Relaxed surfaces of SmCa2Ni2 (C2/m)

Miller indices refer to the conventional cell with roughly a = 13.3 Å, b = 4.0 Å, c = 9.5 Å, beta = 107.0°. A slab's termination, or an adsorbate's site, needn't be the most stable one. Unless it was free, the lattice is the bulk crystal's, which may come from another functional.

A (001) slab (4 Ca, 4 Ni and 2 Sm atoms), relaxed in RPBE:
10
Lattice="3.831 0 0 -1.9155 6.6735 0 0 0 22.2646" pbc="T T F"
Ca 1.916 5.943 7.746
Ca 1.916 2.455 7.899
Ni 0 4.223 9.205
Ni 0 6.594 9.845
Sm 0 1.786 10.959
Sm 1.916 4.888 11.305
Ni 1.915 0.08 12.42
Ni 1.915 2.45 13.06
Ca 0 4.219 14.365
Ca 0 0.73 14.518

A (001) slab with N added as an adsorbate (8 Ca, 1 N, 8 Ni and 4 Sm atoms), relaxed in RPBE with the first 10 atoms held:
21
Lattice="1.9155 6.6735 0 -7.662 0 0 0 0 22.2646" pbc="T T F"
Ca -5.746 5.943 6.496
Ca -1.915 5.943 6.496
Ca -5.746 2.455 6.649
Ca -1.915 2.455 6.649
Ni -3.831 4.223 7.955
Ni 0 4.223 7.955
Ni -3.831 6.594 8.595
Ni 0 6.594 8.595
Sm -3.831 1.786 9.709
Sm 0 1.786 9.709
Sm -5.75 4.901 10.027
Sm -1.904 4.916 10.158
Ni -5.789 0.073 11.129
Ni -1.875 0.172 11.238
Ni -5.75 2.527 11.647
Ni -1.89 2.517 11.863
Ca -3.917 4.27 13.276
Ca 0.159 4.358 13.278
Ca -3.995 0.966 13.35
Ca 0.156 1.069 13.424
N -5.741 2.769 13.491

A (001) slab with N added as an adsorbate (8 Ca, 1 N, 8 Ni and 4 Sm atoms), relaxed in RPBE with the first 10 atoms held:
21
Lattice="1.9155 6.6735 0 -7.662 0 0 0 0 22.2646" pbc="T T F"
Ca -5.746 5.943 6.496
Ca -1.915 5.943 6.496
Ca -5.746 2.455 6.649
Ca -1.915 2.455 6.649
Ni -3.831 4.223 7.955
Ni 0 4.223 7.955
Ni -3.831 6.594 8.595
Ni 0 6.594 8.595
Sm -3.831 1.786 9.709
Sm 0 1.786 9.709
Sm -1.86 4.844 10.166
Sm -5.839 4.831 10.306
Ni -1.888 0.259 10.932
Ni -3.802 6.625 11.118
Ni -1.898 2.478 11.789
Ni -5.691 2.193 11.881
N 0.18 5.7 12.278
Ca -3.592 0.345 13.211
Ca -3.804 3.915 13.215
Ca -0.058 0.363 13.254
Ca 0.044 3.829 13.431

A (001) slab (8 Ca, 8 Ni and 4 Sm atoms), relaxed in RPBE with the first 10 atoms held:
20
Lattice="1.9155 6.6735 0 -7.662 0 0 0 0 22.2646" pbc="T T F"
Ca -5.746 5.943 6.496
Ca -1.915 5.943 6.496
Ca -5.746 2.455 6.649
Ca -1.915 2.455 6.649
Ni -3.831 4.223 7.955
Ni 0 4.223 7.955
Ni -3.831 6.594 8.595
Ni 0 6.594 8.595
Sm -3.831 1.786 9.709
Sm 0 1.786 9.709
Sm -5.744 4.891 10.054
Sm -1.913 4.891 10.053
Ni -5.744 0.085 11.165
Ni -1.916 0.087 11.163
Ni -5.747 2.451 11.811
Ni -1.914 2.455 11.812
Ca -3.83 4.229 13.107
Ca 0.002 4.229 13.106
Ca -3.83 0.737 13.263
Ca 0 0.735 13.264
